Relaxed crystal structures

CdTe (P63mc), relaxed in PBE:
{"group": "P6_3mc", "cell": {"a": 4.675, "c": 7.665}, "sites": [["Cd", "2b", "1/3", "2/3", 0], ["Te", "2b", "1/3", "2/3", 0.3746]]}

CdTe (P6422), relaxed in PBE:
{"group": "P6_422", "cell": {"a": 4.618, "c": 10.48}, "sites": [["Cd", "3c", 0.5, 0, 0], ["Te", "3d", 0.5, 0, 0.5]]}

CdTe (Fm-3m), relaxed in PBE:
{"group": "Fm-3m", "cell": {"a": 6.124}, "sites": [["Cd", "4a", 0, 0, 0], ["Te", "4b", 0.5, 0.5, 0.5]]}

CdTe (I4/m), relaxed in PBE:
{"group": "I4/m", "cell": {"a": 12.155, "c": 4.669}, "sites": [["Cd", "8h", 0.3021, 0.1213, 0], ["Te", "8h", 0.1092, 0.276, 0]]}

CdTe (P4/nmm), relaxed in PBE:
{"group": "P4/nmm", "origin": 1, "cell": {"a": 4.701, "c": 6.492}, "sites": [["Cd", "2a", 0, 0, 0], ["Te", "2c", 0, 0.5, 0.2697]]}

CdTe (P4/nbm), relaxed in PBE:
{"group": "P4/nbm", "origin": 1, "cell": {"a": 9.27, "c": 7.767}, "sites": [["Cd", "8m", 0.1471, 0.6471, 0.1336], ["Te", "8m", 0.1503, 0.6503, 0.7438]]}

CdTe (Fm-3m), relaxed in PBE:
{"group": "Fm-3m", "cell": {"a": 13.289}, "sites": [["Cd", "32f", 0.126, 0.126, 0.126], ["Te", "24e", 0.2562, 0, 0], ["Te", "8c", 0.25, 0.25, 0.25]]}

CdTe (I4/mmm), relaxed in PBE:
{"group": "I4/mmm", "cell": {"a": 4.684, "c": 16.286}, "sites": [["Cd", "4d", 0, 0.5, 0.25], ["Te", "4e", 0, 0, 0.358]]}

CdTe (Cmcm), relaxed in PBE:
{"group": "Cmcm", "cell": {"a": 4.686, "b": 14.897, "c": 4.69}, "sites": [["Cd", "4c", 0, 0.7498, 0.25], ["Te", "4c", 0, 0.368, 0.25]]}

CdTe (Fddd), relaxed in PBE:
{"group": "Fddd", "origin": 1, "cell": {"a": 9.533, "b": 12.611, "c": 12.637}, "sites": [["Cd", "16f", 0, 0.149, 0], ["Te", "16g", 0, 0, 0.1761]]}

CdTe (Pm-3n), relaxed in PBE:
{"group": "Pm-3n", "cell": {"a": 8.149}, "sites": [["Cd", "6c", 0.25, 0, 0.5], ["Te", "6d", 0.25, 0.5, 0]]}

CdTe (P-3m1), relaxed in PBE:
{"group": "P-3m1", "cell": {"a": 4.691, "c": 7.865}, "sites": [["Cd", "2d", "1/3", "2/3", 0.8655], ["Te", "2d", "1/3", "2/3", 0.2534]]}
